Relaxed structures from a DFT study of the fcc Cu(111) / C49 ZrSi2(001) junction

They can include metastable forms and reference structures, such as a clean host or a free molecule. Learned potentials proposed many of the starting structures, and made any amorphous part.

The stack (Cu95Si56Zr28), relaxed in r2SCAN under constraints:
179
Lattice="9.1908 0 0 -0.7552 11.6861 0 0 0 35" pbc="T T F"
Cu 5.201 0.341 6.5
Cu 2.742 0.956 6.5
Cu 0.284 1.571 6.5
Cu 7.016 2.186 6.5
Cu 4.558 2.801 6.5
Cu 2.099 3.416 6.5
Cu 8.832 4.031 6.5
Cu 6.374 4.646 6.5
Cu 3.915 5.261 6.5
Cu 1.457 5.876 6.5
Cu 8.189 6.491 6.5
Cu 5.731 7.106 6.5
Cu 3.272 7.721 6.5
Cu 0.814 8.337 6.5
Cu 7.546 8.952 6.5
Cu 5.088 9.567 6.5
Cu 2.63 10.182 6.5
Cu 0.171 10.797 6.5
Cu 6.904 11.412 6.5
Cu 1.339 0.519 8.549
Cu 8.071 1.134 8.549
Cu 5.613 1.749 8.549
Cu 3.155 2.364 8.549
Cu 0.696 2.979 8.549
Cu 7.429 3.594 8.549
Cu 4.97 4.209 8.549
Cu 2.512 4.824 8.549
Cu 0.054 5.439 8.549
Cu 6.786 6.054 8.549
Cu 4.328 6.669 8.549
Cu 1.869 7.284 8.549
Cu 8.602 7.899 8.549
Cu 6.143 8.514 8.549
Cu 3.685 9.129 8.549
Cu 1.226 9.745 8.549
Cu 7.959 10.36 8.549
Cu 5.5 10.975 8.549
Cu 3.042 11.59 8.549
Cu 4.221 1.308 10.545
Cu 2.243 8.657 10.532
Cu 1.62 11.156 10.545
Cu 9.098 0.124 10.602
Cu 6.691 0.716 10.595
Cu 1.734 1.937 10.622
Cu 8.496 2.55 10.61
Cu 6.039 3.167 10.562
Cu 3.556 3.756 10.605
Cu 1.127 4.373 10.601
Cu 7.835 5.011 10.602
Cu 5.379 5.637 10.623
Cu 2.914 6.221 10.577
Cu 0.433 6.803 10.578
Cu 7.182 7.472 10.639
Cu 4.729 8.095 10.629
Cu -0.214 9.307 10.564
Cu 6.539 9.954 10.642
Cu 4.122 10.543 10.556
Cu 2.704 10.056 12.445
Cu 0.775 8.187 12.534
Cu 0.174 10.755 12.534
Cu 5.338 0.266 12.57
Cu 2.856 0.871 12.555
Cu 4.681 2.691 12.568
Cu 8.932 3.951 12.619
Cu 6.443 4.538 12.63
Cu 3.939 5.161 12.622
Cu 3.256 7.621 12.612
Cu 7.133 2.115 12.655
Cu 1.509 5.754 12.655
Cu 8.209 6.397 12.738
Cu 5.76 7.085 12.73
Cu 7.551 8.932 12.674
Cu 0.373 1.54 12.802
Cu 2.16 3.316 12.776
Cu 5.139 9.506 12.772
Cu 6.968 11.377 12.805
Cu 1.287 9.631 14.318
Cu 3.249 11.33 14.426
Cu 1.662 0.329 14.59
Cu 3.435 2.178 14.617
Cu 4.964 4.086 14.588
Cu 4.174 6.541 14.644
Cu 5.838 1.538 14.719
Cu 7.65 3.46 14.683
Cu 0.11 5.255 14.737
Cu 6.709 5.866 14.704
Cu 1.712 7.21 14.681
Cu 8.464 7.937 14.717
Cu 3.589 8.953 14.669
Cu 8.161 10.406 14.813
Cu 2.497 4.761 14.866
Cu 8.284 1.081 14.973
Cu 5.625 10.735 14.989
Cu 1.131 2.626 15.469
Cu 5.781 8.197 15.545
Si 3.197 3.327 16.647
Si 0.951 0.435 16.7
Si 5.339 6.129 16.658
Si 7.524 9.146 16.677
Zr 3.931 0.548 16.888
Si 6.719 0.732 16.852
Zr 6.072 3.43 16.942
Si 8.821 3.707 16.863
Si 1.784 6.493 16.862
Zr 1.132 9.284 16.865
Si 3.971 9.518 16.868
Zr 8.166 6.396 16.961
Si 7.805 2.181 18.635
Zr 1.413 2.381 18.65
Si 4.277 2.5 18.642
Si 0.733 5.105 18.644
Zr 3.545 5.278 18.623
Si 2.871 8.011 18.581
Zr 5.683 8.21 18.64
Si 4.95 10.956 18.604
Zr 7.745 11.137 18.635
Si 1.422 11.282 18.614
Si 6.427 5.415 18.672
Si 8.575 8.359 18.669
Si 1.015 0.443 20.494
Zr 3.952 0.526 20.498
Si 6.766 0.725 20.507
Si 3.115 3.368 20.502
Zr 6.058 3.453 20.506
Si 8.868 3.638 20.514
Si 5.229 6.297 20.501
Zr 8.188 6.38 20.515
Si 1.806 6.566 20.494
Si 7.357 9.216 20.505
Zr 1.115 9.303 20.498
Si 3.916 9.476 20.492
Zr 1.413 2.382 22.349
Zr 3.529 5.304 22.344
Si 2.839 8.036 22.348
Zr 5.639 8.228 22.347
Si 4.94 10.955 22.348
Zr 7.745 11.151 22.349
Si 7.802 2.192 22.352
Si 4.345 2.47 22.354
Si 0.727 5.115 22.354
Si 6.458 5.398 22.355
Si 8.578 8.322 22.356
Si 1.485 11.241 22.353
Si 1.026 0.442 24.209
Zr 3.973 0.525 24.209
Si 6.767 0.723 24.209
Si 3.135 3.364 24.209
Zr 6.082 3.447 24.209
Si 8.876 3.644 24.209
Si 5.244 6.285 24.209
Zr 8.191 6.369 24.209
Si 1.794 6.566 24.209
Si 7.353 9.207 24.209
Zr 1.109 9.29 24.209
Si 3.903 9.488 24.209
Si 7.811 2.189 26.053
Zr 1.414 2.387 26.053
Si 4.361 2.47 26.053
Si 0.729 5.111 26.053
Zr 3.523 5.308 26.053
Si 6.47 5.392 26.053
Si 2.838 8.032 26.053
Zr 5.631 8.23 26.053
Si 8.579 8.313 26.053
Si 4.947 10.954 26.053
Si 1.497 11.235 26.053
Zr 7.74 11.151 26.053
Si 1.026 0.442 27.898
Zr 3.973 0.525 27.898
Si 6.767 0.723 27.898
Si 3.135 3.364 27.898
Zr 6.082 3.447 27.898
Si 8.876 3.644 27.898
Si 5.244 6.285 27.898
Zr 8.191 6.369 27.898
Si 1.794 6.566 27.898
Si 7.353 9.207 27.898
Zr 1.109 9.29 27.898
Si 3.903 9.488 27.898

The stack (Cu95Si56Zr28), relaxed in r2SCAN under constraints:
179
Lattice="9.1908 0 0 -0.7552 11.6861 0 0 0 35" pbc="T T F"
Cu 5.201 0.341 6.5
Cu 2.742 0.956 6.5
Cu 0.284 1.571 6.5
Cu 7.016 2.186 6.5
Cu 4.558 2.801 6.5
Cu 2.099 3.416 6.5
Cu 8.832 4.031 6.5
Cu 6.374 4.646 6.5
Cu 3.915 5.261 6.5
Cu 1.457 5.876 6.5
Cu 8.189 6.491 6.5
Cu 5.731 7.106 6.5
Cu 3.272 7.721 6.5
Cu 0.814 8.337 6.5
Cu 7.546 8.952 6.5
Cu 5.088 9.567 6.5
Cu 2.63 10.182 6.5
Cu 0.171 10.797 6.5
Cu 6.904 11.412 6.5
Cu 1.339 0.519 8.549
Cu 8.071 1.134 8.549
Cu 5.613 1.749 8.549
Cu 3.155 2.364 8.549
Cu 0.696 2.979 8.549
Cu 7.429 3.594 8.549
Cu 4.97 4.209 8.549
Cu 2.512 4.824 8.549
Cu 0.054 5.439 8.549
Cu 6.786 6.054 8.549
Cu 4.328 6.669 8.549
Cu 1.869 7.284 8.549
Cu 8.602 7.899 8.549
Cu 6.143 8.514 8.549
Cu 3.685 9.129 8.549
Cu 1.226 9.745 8.549
Cu 7.959 10.36 8.549
Cu 5.5 10.975 8.549
Cu 3.042 11.59 8.549
Cu 1.077 4.332 10.536
Cu 2.925 6.227 10.55
Cu 0.436 6.852 10.543
Cu 9.15 0.069 10.555
Cu 6.666 0.703 10.594
Cu 4.215 1.326 10.628
Cu 1.768 1.909 10.588
Cu 8.458 2.506 10.59
Cu 6.009 3.173 10.644
Cu 3.557 3.783 10.619
Cu 7.807 4.994 10.587
Cu 5.374 5.647 10.65
Cu 7.156 7.481 10.598
Cu 4.759 8.087 10.598
Cu 2.283 8.704 10.566
Cu -0.202 9.323 10.592
Cu 6.559 9.923 10.584
Cu 4.11 10.546 10.575
Cu 1.667 11.165 10.612
Cu 1.461 5.728 12.442
Cu 3.383 7.634 12.539
Cu 0.859 8.277 12.545
Cu 5.287 0.248 12.647
Cu 0.381 1.431 12.59
Cu 8.815 3.896 12.573
Cu 8.158 6.447 12.56
Cu 5.195 9.503 12.638
Cu 2.77 10.083 12.647
Cu 0.327 10.726 12.65
Cu 7.034 11.311 12.57
Cu 2.842 0.897 12.74
Cu 7.043 2.087 12.704
Cu 4.577 2.744 12.714
Cu 2.129 3.276 12.652
Cu 6.38 4.612 12.742
Cu 3.949 5.185 12.702
Cu 7.576 8.858 12.712
Cu 5.765 7.068 12.887
Cu 1.955 7.1 14.327
Cu 0.007 5.385 14.415
Cu 8.216 0.969 14.606
Cu 0.571 2.859 14.61
Cu 2.336 4.732 14.579
Cu -0.37 7.79 14.645
Cu 8.248 10.236 14.641
Cu 5.517 1.616 14.72
Cu 4.002 8.803 14.679
Cu 1.501 9.535 14.685
Cu 5.715 10.88 14.652
Cu 3.141 11.463 14.72
Cu 1.507 0.337 14.849
Cu 7.369 3.523 14.762
Cu 4.915 4.013 14.911
Cu 4.272 6.344 14.906
Cu 6.843 6.035 14.958
Cu 2.884 2.46 15.472
Cu 6.659 8.58 15.556
Si 7.095 10.667 16.644
Si 0.816 1.76 16.651
Si 3.063 4.668 16.685
Si 4.916 7.66 16.694
Si 6.468 4.374 16.842
Si 4.376 1.395 16.877
Zr 0.077 4.55 16.882
Si 8.469 7.276 16.865
Zr 2.114 7.515 16.864
Si 1.465 10.298 16.854
Zr 4.275 10.391 16.946
Zr 7.124 1.675 16.952
Si 8.923 2.605 18.637
Zr 2.596 2.724 18.64
Si 5.392 2.927 18.631
Si 1.829 5.51 18.601
Zr 4.695 5.657 18.628
Si 7.491 5.834 18.594
Zr 6.757 8.582 18.636
Si 0.376 8.782 18.575
Zr -0.296 11.511 18.621
Si 2.515 11.682 18.637
Si 3.858 8.44 18.669
Si 6.013 11.371 18.663
Si 4.328 1.467 20.506
Si 0.892 1.737 20.493
Zr 7.138 1.654 20.496
Si 6.431 4.383 20.498
Zr 0.054 4.58 20.488
Si 2.99 4.665 20.483
Si 8.523 7.315 20.483
Zr 2.131 7.489 20.488
Si 5.082 7.576 20.497
Si 1.443 10.225 20.487
Zr 4.252 10.413 20.507
Si 7.209 10.496 20.494
Si 8.849 2.638 22.341
Zr 2.591 2.726 22.336
Si 5.392 2.916 22.34
Si 1.762 5.552 22.341
Zr 4.694 5.642 22.337
Si 7.499 5.839 22.335
Si 3.86 8.471 22.344
Zr 6.799 8.565 22.335
Si 0.408 8.757 22.337
Si 5.98 11.396 22.344
Zr -0.28 11.489 22.333
Si 2.521 11.679 22.342
Si 4.318 1.464 24.194
Si 0.868 1.745 24.194
Zr 7.111 1.661 24.194
Si 6.427 4.385 24.194
Zr 0.03 4.583 24.194
Si 2.977 4.666 24.194
Si 8.536 7.307 24.194
Zr 2.138 7.504 24.194
Si 5.086 7.588 24.194
Si 1.454 10.228 24.194
Zr 4.247 10.426 24.194
Si 7.194 10.509 24.194
Si 8.833 2.638 26.038
Zr 2.589 2.721 26.038
Si 5.383 2.919 26.038
Si 1.751 5.559 26.038
Zr 4.698 5.643 26.038
Si 7.492 5.84 26.038
Si 3.86 8.481 26.038
Zr 6.807 8.565 26.038
Si 0.41 8.762 26.038
Si 5.969 11.403 26.038
Zr -0.275 11.486 26.038
Si 2.519 11.684 26.038
Si 4.318 1.464 27.882
Si 0.868 1.745 27.882
Zr 7.111 1.661 27.882
Si 6.427 4.385 27.882
Zr 0.03 4.583 27.882
Si 2.977 4.666 27.882
Si 8.536 7.307 27.882
Zr 2.138 7.504 27.882
Si 5.086 7.588 27.882
Si 1.454 10.228 27.882
Zr 4.247 10.426 27.882
Si 7.194 10.509 27.882

The stack (Cu95Si56Zr28), relaxed in r2SCAN under constraints:
179
Lattice="9.1908 0 0 -0.7552 11.6861 0 0 0 35" pbc="T T F"
Cu 5.201 0.341 6.5
Cu 2.742 0.956 6.5
Cu 0.284 1.571 6.5
Cu 7.016 2.186 6.5
Cu 4.558 2.801 6.5
Cu 2.099 3.416 6.5
Cu 8.832 4.031 6.5
Cu 6.374 4.646 6.5
Cu 3.915 5.261 6.5
Cu 1.457 5.876 6.5
Cu 8.189 6.491 6.5
Cu 5.731 7.106 6.5
Cu 3.272 7.721 6.5
Cu 0.814 8.337 6.5
Cu 7.546 8.952 6.5
Cu 5.088 9.567 6.5
Cu 2.63 10.182 6.5
Cu 0.171 10.797 6.5
Cu 6.904 11.412 6.5
Cu 1.339 0.519 8.549
Cu 8.071 1.134 8.549
Cu 5.613 1.749 8.549
Cu 3.155 2.364 8.549
Cu 0.696 2.979 8.549
Cu 7.429 3.594 8.549
Cu 4.97 4.209 8.549
Cu 2.512 4.824 8.549
Cu 0.054 5.439 8.549
Cu 6.786 6.054 8.549
Cu 4.328 6.669 8.549
Cu 1.869 7.284 8.549
Cu 8.602 7.899 8.549
Cu 6.143 8.514 8.549
Cu 3.685 9.129 8.549
Cu 1.226 9.745 8.549
Cu 7.959 10.36 8.549
Cu 5.5 10.975 8.549
Cu 3.042 11.59 8.549
Cu 2.888 6.192 10.528
Cu 2.264 8.692 10.544
Cu 4.115 10.531 10.541
Cu 9.144 0.087 10.606
Cu 6.687 0.703 10.558
Cu 4.204 1.289 10.603
Cu 1.776 1.909 10.6
Cu 8.484 2.548 10.598
Cu 6.026 3.174 10.619
Cu 3.561 3.756 10.574
Cu 1.082 4.34 10.578
Cu 7.831 5.01 10.64
Cu 5.376 5.631 10.624
Cu 0.431 6.842 10.564
Cu 7.186 7.491 10.645
Cu 4.765 8.077 10.55
Cu -0.201 9.345 10.603
Cu 6.586 9.939 10.59
Cu 1.627 11.16 10.618
Cu 3.345 7.586 12.439
Cu 1.424 5.722 12.535
Cu 0.818 8.285 12.535
Cu 2.755 10.092 12.543
Cu 5.336 0.224 12.566
Cu 0.393 1.482 12.615
Cu 7.094 2.072 12.618
Cu 4.59 2.69 12.616
Cu 3.905 5.154 12.603
Cu 5.238 9.483 12.554
Cu 2.164 3.284 12.652
Cu 8.863 3.93 12.735
Cu 6.409 4.619 12.722
Cu 8.2 6.469 12.682
Cu 7.032 11.333 12.651
Cu 2.813 0.849 12.778
Cu 5.783 7.038 12.764
Cu 7.62 8.906 12.815
Cu 0.271 10.756 12.788
Cu 1.933 7.167 14.321
Cu 3.907 8.863 14.401
Cu 5.62 1.623 14.584
Cu 4.816 4.071 14.628
Cu 1.567 9.551 14.572
Cu 3.34 11.391 14.612
Cu 8.285 1.006 14.672
Cu 0.77 2.778 14.728
Cu 7.357 3.403 14.685
Cu 2.359 4.74 14.673
Cu -0.081 5.474 14.718
Cu 4.233 6.486 14.659
Cu 5.734 10.738 14.705
Cu 3.154 2.286 14.882
Cu -0.368 7.967 14.867
Cu 6.276 8.245 14.98
Cu 8.176 10.321 14.96
Cu 1.788 0.137 15.466
Cu 6.411 5.701 15.552
Si 3.837 0.821 16.644
Si 5.974 3.615 16.639
Si 8.163 6.635 16.67
Si 0.842 9.608 16.68
Si 0.268 1.197 16.849
Si 2.418 3.978 16.843
Si 6.604 9.907 16.836
Zr 6.71 0.914 16.93
Zr 8.803 3.887 16.948
Zr 1.773 6.767 16.859
Si 4.609 7.002 16.866
Zr 3.816 9.723 16.873
Si 1.371 2.593 18.63
Zr 4.184 2.765 18.611
Si 3.511 5.494 18.571
Zr 6.322 5.696 18.629
Si 5.591 8.444 18.591
Zr 8.387 8.626 18.618
Si 2.064 8.768 18.598
Si 7.689 11.355 18.619
Zr 1.296 11.555 18.634
Si 4.162 11.672 18.63
Si 7.065 2.902 18.654
Si 0.023 5.846 18.658
Si 3.755 0.854 20.487
Zr 6.698 0.939 20.49
Si 0.317 1.125 20.499
Si 5.87 3.781 20.486
Zr 8.827 3.866 20.5
Si 2.445 4.052 20.48
Si 7.997 6.705 20.491
Zr 1.756 6.789 20.483
Si 4.557 6.962 20.478
Si 0.9 9.615 20.477
Zr 3.838 9.698 20.483
Si 6.652 9.897 20.492
Si 1.368 2.599 22.337
Zr 4.17 2.789 22.328
Si 7.1 2.882 22.339
Si 3.481 5.52 22.332
Zr 6.281 5.712 22.33
Si 0.029 5.807 22.339
Si 5.582 8.439 22.332
Zr 8.386 8.636 22.332
Si 2.127 8.726 22.336
Si 7.689 11.363 22.335
Zr 1.298 11.552 22.332
Si 4.232 11.641 22.336
Si 3.778 0.847 24.19
Zr 6.725 0.931 24.19
Si 0.328 1.128 24.19
Si 5.887 3.769 24.19
Zr 8.834 3.852 24.19
Si 2.437 4.05 24.19
Si 7.996 6.69 24.19
Zr 1.752 6.774 24.19
Si 4.546 6.971 24.19
Si 0.914 9.612 24.19
Zr 3.861 9.695 24.19
Si 6.654 9.893 24.19
Si 1.372 2.594 26.035
Zr 4.165 2.792 26.035
Si 7.113 2.875 26.035
Si 3.481 5.516 26.035
Zr 6.274 5.714 26.035
Si 0.031 5.797 26.035
Si 5.59 8.438 26.035
Zr 8.383 8.635 26.035
Si 2.14 8.719 26.035
Si 7.698 11.359 26.035
Zr 1.301 11.557 26.035
Si 4.248 11.64 26.035
Si 3.778 0.847 27.879
Zr 6.725 0.931 27.879
Si 0.328 1.128 27.879
Si 5.887 3.769 27.879
Zr 8.834 3.852 27.879
Si 2.437 4.05 27.879
Si 7.996 6.69 27.879
Zr 1.752 6.774 27.879
Si 4.546 6.971 27.879
Si 0.914 9.612 27.879
Zr 3.861 9.695 27.879
Si 6.654 9.893 27.879

The stack (Cu94Si56Zr28), relaxed in r2SCAN under constraints:
178
Lattice="9.1908 0 0 -0.7552 11.6861 0 0 0 35" pbc="T T F"
Cu 5.201 0.341 6.5
Cu 2.742 0.956 6.5
Cu 0.284 1.571 6.5
Cu 7.016 2.186 6.5
Cu 4.558 2.801 6.5
Cu 2.099 3.416 6.5
Cu 8.832 4.031 6.5
Cu 6.374 4.646 6.5
Cu 3.915 5.261 6.5
Cu 1.457 5.876 6.5
Cu 8.189 6.491 6.5
Cu 5.731 7.106 6.5
Cu 3.272 7.721 6.5
Cu 0.814 8.337 6.5
Cu 7.546 8.952 6.5
Cu 5.088 9.567 6.5
Cu 2.63 10.182 6.5
Cu 0.171 10.797 6.5
Cu 6.904 11.412 6.5
Cu 1.339 0.519 8.549
Cu 8.071 1.134 8.549
Cu 5.613 1.749 8.549
Cu 3.155 2.364 8.549
Cu 0.696 2.979 8.549
Cu 7.429 3.594 8.549
Cu 4.97 4.209 8.549
Cu 2.512 4.824 8.549
Cu 0.054 5.439 8.549
Cu 6.786 6.054 8.549
Cu 4.328 6.669 8.549
Cu 1.869 7.284 8.549
Cu 8.602 7.899 8.549
Cu 6.143 8.514 8.549
Cu 3.685 9.129 8.549
Cu 1.226 9.745 8.549
Cu 7.959 10.36 8.549
Cu 5.5 10.975 8.549
Cu 3.042 11.59 8.549
Cu 0.483 6.841 10.525
Cu 2.312 8.7 10.546
Cu 9.117 0.074 10.559
Cu 6.641 0.695 10.605
Cu 4.181 1.321 10.623
Cu 1.732 1.942 10.631
Cu 8.433 2.522 10.56
Cu 5.973 3.154 10.577
Cu 3.514 3.803 10.634
Cu 1.079 4.37 10.604
Cu 7.811 4.995 10.557
Cu 5.36 5.644 10.62
Cu 2.948 6.243 10.573
Cu 7.189 7.463 10.619
Cu 4.769 8.074 10.589
Cu -0.178 9.291 10.588
Cu 6.58 9.917 10.581
Cu 4.103 10.548 10.594
Cu 1.643 11.171 10.617
Cu 1.613 5.81 12.539
Cu 8.35 6.38 12.537
Cu 0.963 8.227 12.53
Cu 0.235 1.462 12.588
Cu 4.51 2.789 12.64
Cu 8.774 3.893 12.576
Cu 6.398 4.558 12.574
Cu 3.428 7.627 12.612
Cu 5.211 9.455 12.584
Cu 2.708 10.055 12.615
Cu 0.194 10.705 12.591
Cu 6.939 11.3 12.618
Cu 5.214 0.254 12.697
Cu 2.746 0.937 12.733
Cu 6.967 2.145 12.653
Cu 7.628 8.841 12.725
Cu 2.077 3.357 12.827
Cu 3.987 5.214 12.78
Cu 5.875 7.034 12.831
Cu 0.455 5.113 14.455
Cu -0.292 7.669 14.55
Cu 1.093 0.377 14.645
Cu 7.8 1.029 14.632
Cu 5.372 1.767 14.639
Cu 0.379 2.737 14.636
Cu 7.292 5.682 14.559
Cu 3.914 8.949 14.631
Cu 1.157 9.614 14.552
Cu 5.286 4.237 14.724
Cu 2.133 7.088 14.669
Cu 5.494 10.769 14.668
Cu 2.922 11.372 14.666
Cu 7.876 10.27 14.783
Cu 2.79 4.593 15.021
Cu 4.582 6.574 14.956
Cu 2.734 2.088 15.399
Cu 6.6 8.126 15.381
Si 4.517 3.034 16.546
Si -0.516 8.913 16.55
Si 2.372 0.055 16.595
Zr 7.356 3.212 16.629
Si 6.438 5.987 16.587
Si 0.99 3.465 16.725
Si 8.02 0.42 16.793
Zr 0.197 6.161 16.83
Si 2.976 6.358 16.8
Si 5.11 9.288 16.765
Zr 5.207 0.294 16.873
Zr 2.348 9.045 16.869
Si -0.114 1.957 18.461
Zr 2.704 2.134 18.524
Si 5.632 2.285 18.529
Si 1.969 4.87 18.516
Zr 4.765 5.045 18.516
Si 7.641 5.151 18.504
Si 4.084 7.784 18.549
Zr 6.881 7.966 18.541
Si 6.202 10.695 18.548
Zr -0.181 10.887 18.526
Si 0.552 8.11 18.557
Si 2.709 11.023 18.586
Si 2.257 0.222 20.397
Zr 5.226 0.301 20.404
Si 8.029 0.489 20.383
Si 4.397 3.123 20.382
Zr 7.332 3.215 20.395
Si 0.939 3.392 20.387
Si 6.477 6.031 20.378
Zr 0.221 6.123 20.392
Si 3.037 6.325 20.406
Si 8.572 8.974 20.4
Zr 2.335 9.055 20.408
Si 5.146 9.241 20.412
Si 9.061 1.95 22.239
Zr 2.672 2.145 22.234
Si 5.607 2.237 22.244
Si 1.971 4.869 22.238
Zr 4.774 5.061 22.236
Si 7.705 5.152 22.242
Si 4.079 7.788 22.245
Zr 6.879 7.979 22.237
Si 0.619 8.071 22.244
Si 6.196 10.714 22.245
Zr -0.195 10.906 22.236
Si 2.735 11.003 22.244
Si 2.276 0.198 24.095
Zr 5.223 0.281 24.095
Si 8.017 0.479 24.095
Si 4.385 3.119 24.095
Zr 7.332 3.203 24.095
Si 0.935 3.4 24.095
Si 6.494 6.041 24.095
Zr 0.25 6.124 24.095
Si 3.044 6.322 24.095
Zr 2.359 9.046 24.095
Si 8.603 8.962 24.095
Si 5.153 9.243 24.095
Si 9.061 1.945 25.939
Zr 2.664 2.142 25.939
Si 5.611 2.226 25.939
Si 1.979 4.866 25.939
Zr 4.773 5.064 25.939
Si 7.72 5.147 25.939
Si 4.088 7.788 25.939
Zr 6.882 7.986 25.939
Si 0.638 8.069 25.939
Si 6.197 10.71 25.939
Zr -0.2 10.907 25.939
Si 2.747 10.991 25.939
Si 2.276 0.198 27.784
Zr 5.223 0.281 27.784
Si 8.017 0.479 27.784
Si 4.385 3.119 27.784
Zr 7.332 3.203 27.784
Si 0.935 3.4 27.784
Si 6.494 6.041 27.784
Zr 0.25 6.124 27.784
Si 3.044 6.322 27.784
Zr 2.359 9.046 27.784
Si 8.603 8.962 27.784
Si 5.153 9.243 27.784

The stack (Cu93Si56Zr28), relaxed in r2SCAN under constraints:
177
Lattice="9.1908 0 0 -0.7552 11.6861 0 0 0 35" pbc="T T F"
Cu 5.201 0.341 6.5
Cu 2.742 0.956 6.5
Cu 0.284 1.571 6.5
Cu 7.016 2.186 6.5
Cu 4.558 2.801 6.5
Cu 2.099 3.416 6.5
Cu 8.832 4.031 6.5
Cu 6.374 4.646 6.5
Cu 3.915 5.261 6.5
Cu 1.457 5.876 6.5
Cu 8.189 6.491 6.5
Cu 5.731 7.106 6.5
Cu 3.272 7.721 6.5
Cu 0.814 8.337 6.5
Cu 7.546 8.952 6.5
Cu 5.088 9.567 6.5
Cu 2.63 10.182 6.5
Cu 0.171 10.797 6.5
Cu 6.904 11.412 6.5
Cu 1.339 0.519 8.549
Cu 8.071 1.134 8.549
Cu 5.613 1.749 8.549
Cu 3.155 2.364 8.549
Cu 0.696 2.979 8.549
Cu 7.429 3.594 8.549
Cu 4.97 4.209 8.549
Cu 2.512 4.824 8.549
Cu 0.054 5.439 8.549
Cu 6.786 6.054 8.549
Cu 4.328 6.669 8.549
Cu 1.869 7.284 8.549
Cu 8.602 7.899 8.549
Cu 6.143 8.514 8.549
Cu 3.685 9.129 8.549
Cu 1.226 9.745 8.549
Cu 7.959 10.36 8.549
Cu 5.5 10.975 8.549
Cu 3.042 11.59 8.549
Cu 6.049 3.152 10.519
Cu 9.076 0.109 10.637
Cu 6.62 0.672 10.643
Cu 4.199 1.286 10.556
Cu 1.722 1.952 10.61
Cu 8.49 2.53 10.564
Cu 3.566 3.758 10.598
Cu 1.152 4.392 10.561
Cu 7.858 5.019 10.563
Cu 5.397 5.634 10.607
Cu 2.945 6.236 10.564
Cu 0.466 6.858 10.599
Cu 7.19 7.479 10.632
Cu 4.737 8.084 10.609
Cu 2.253 8.683 10.557
Cu -0.222 9.31 10.592
Cu 6.525 9.945 10.628
Cu 4.078 10.528 10.606
Cu 1.581 11.149 10.558
Cu 2.769 0.863 12.532
Cu 4.731 2.677 12.502
Cu -0.209 3.926 12.51
Cu 7.16 2.084 12.575
Cu 6.481 4.501 12.555
Cu 3.986 5.17 12.619
Cu 1.571 5.762 12.583
Cu 3.276 7.658 12.599
Cu 0.815 8.323 12.65
Cu 2.592 10.103 12.55
Cu 0.152 10.729 12.628
Cu 8.274 6.394 12.662
Cu 5.775 7.065 12.721
Cu 7.523 8.947 12.693
Cu 5.102 9.47 12.712
Cu 5.15 0.183 12.781
Cu 0.389 1.516 12.805
Cu 2.206 3.309 12.795
Cu 6.921 11.364 12.817
Cu 3.645 1.941 14.474
Cu 7.76 3.414 14.548
Cu 1.663 11.228 14.535
Cu 6.044 1.488 14.636
Cu 5.002 4.042 14.557
Cu 0.231 5.16 14.58
Cu 6.792 5.782 14.574
Cu 1.724 7.173 14.575
Cu 8.481 7.868 14.616
Cu 3.437 9.164 14.583
Cu 4.11 6.593 14.662
Cu 2.586 4.69 14.882
Cu 8.305 10.42 14.867
Cu 5.626 10.646 14.869
Cu 8.445 1.074 14.981
Cu 1.381 2.386 15.275
Cu 5.855 8.13 15.315
Si 1.22 0.201 16.372
Si 3.412 3.102 16.457
Si 5.501 5.976 16.487
Si 7.644 8.936 16.537
Zr 4.142 0.281 16.623
Si -0.176 3.498 16.644
Zr 1.293 9.099 16.59
Si 6.869 0.532 16.706
Si 1.953 6.324 16.69
Si 4.165 9.297 16.716
Zr 6.257 3.246 16.794
Zr 8.339 6.202 16.786
Si 7.999 1.984 18.446
Zr 1.599 2.158 18.41
Si 4.468 2.251 18.437
Si 0.904 4.893 18.45
Zr 3.712 5.073 18.422
Si 3.027 7.822 18.393
Si 5.128 10.747 18.443
Zr 7.94 10.942 18.406
Si 1.614 11.06 18.384
Si 6.596 5.227 18.488
Zr 5.853 8.009 18.468
Si -0.411 8.163 18.469
Si 1.208 0.231 20.271
Zr 4.133 0.313 20.3
Si 6.951 0.515 20.31
Si 3.295 3.15 20.286
Zr 6.239 3.24 20.305
Si -0.137 3.432 20.309
Si 5.396 6.091 20.309
Zr 8.369 6.179 20.317
Si 1.983 6.36 20.298
Si 7.548 9.021 20.299
Zr 1.3 9.102 20.306
Si 4.093 9.272 20.307
Si 7.988 1.983 22.148
Zr 1.597 2.171 22.138
Si 4.525 2.259 22.146
Si 0.909 4.904 22.149
Zr 3.708 5.091 22.14
Si 3.022 7.824 22.149
Zr 5.825 8.02 22.144
Si 5.128 10.747 22.148
Zr 7.933 10.945 22.142
Si 1.668 11.035 22.148
Si 6.639 5.189 22.151
Si -0.428 8.117 22.151
Si 1.212 0.232 24
Zr 4.159 0.315 24
Si 6.952 0.513 24
Si 3.321 3.153 24
Zr 6.268 3.237 24
Si -0.129 3.434 24
Si 5.43 6.075 24
Zr 8.377 6.158 24
Si 1.979 6.356 24
Si 7.538 8.996 24
Zr 1.295 9.08 24
Si 4.088 9.277 24
Si 7.996 1.979 25.845
Zr 1.599 2.176 25.845
Si 4.546 2.26 25.845
Si 0.915 4.901 25.845
Zr 3.708 5.098 25.845
Si 6.655 5.181 25.845
Si 3.023 7.822 25.845
Zr 5.817 8.02 25.845
Si -0.427 8.103 25.845
Si 5.132 10.744 25.845
Zr 7.926 10.941 25.845
Si 1.682 11.025 25.845
Si 1.212 0.232 27.689
Zr 4.159 0.315 27.689
Si 6.952 0.513 27.689
Si 3.321 3.153 27.689
Zr 6.268 3.237 27.689
Si -0.129 3.434 27.689
Si 5.43 6.075 27.689
Zr 8.377 6.158 27.689
Si 1.979 6.356 27.689
Si 7.538 8.996 27.689
Zr 1.295 9.08 27.689
Si 4.088 9.277 27.689
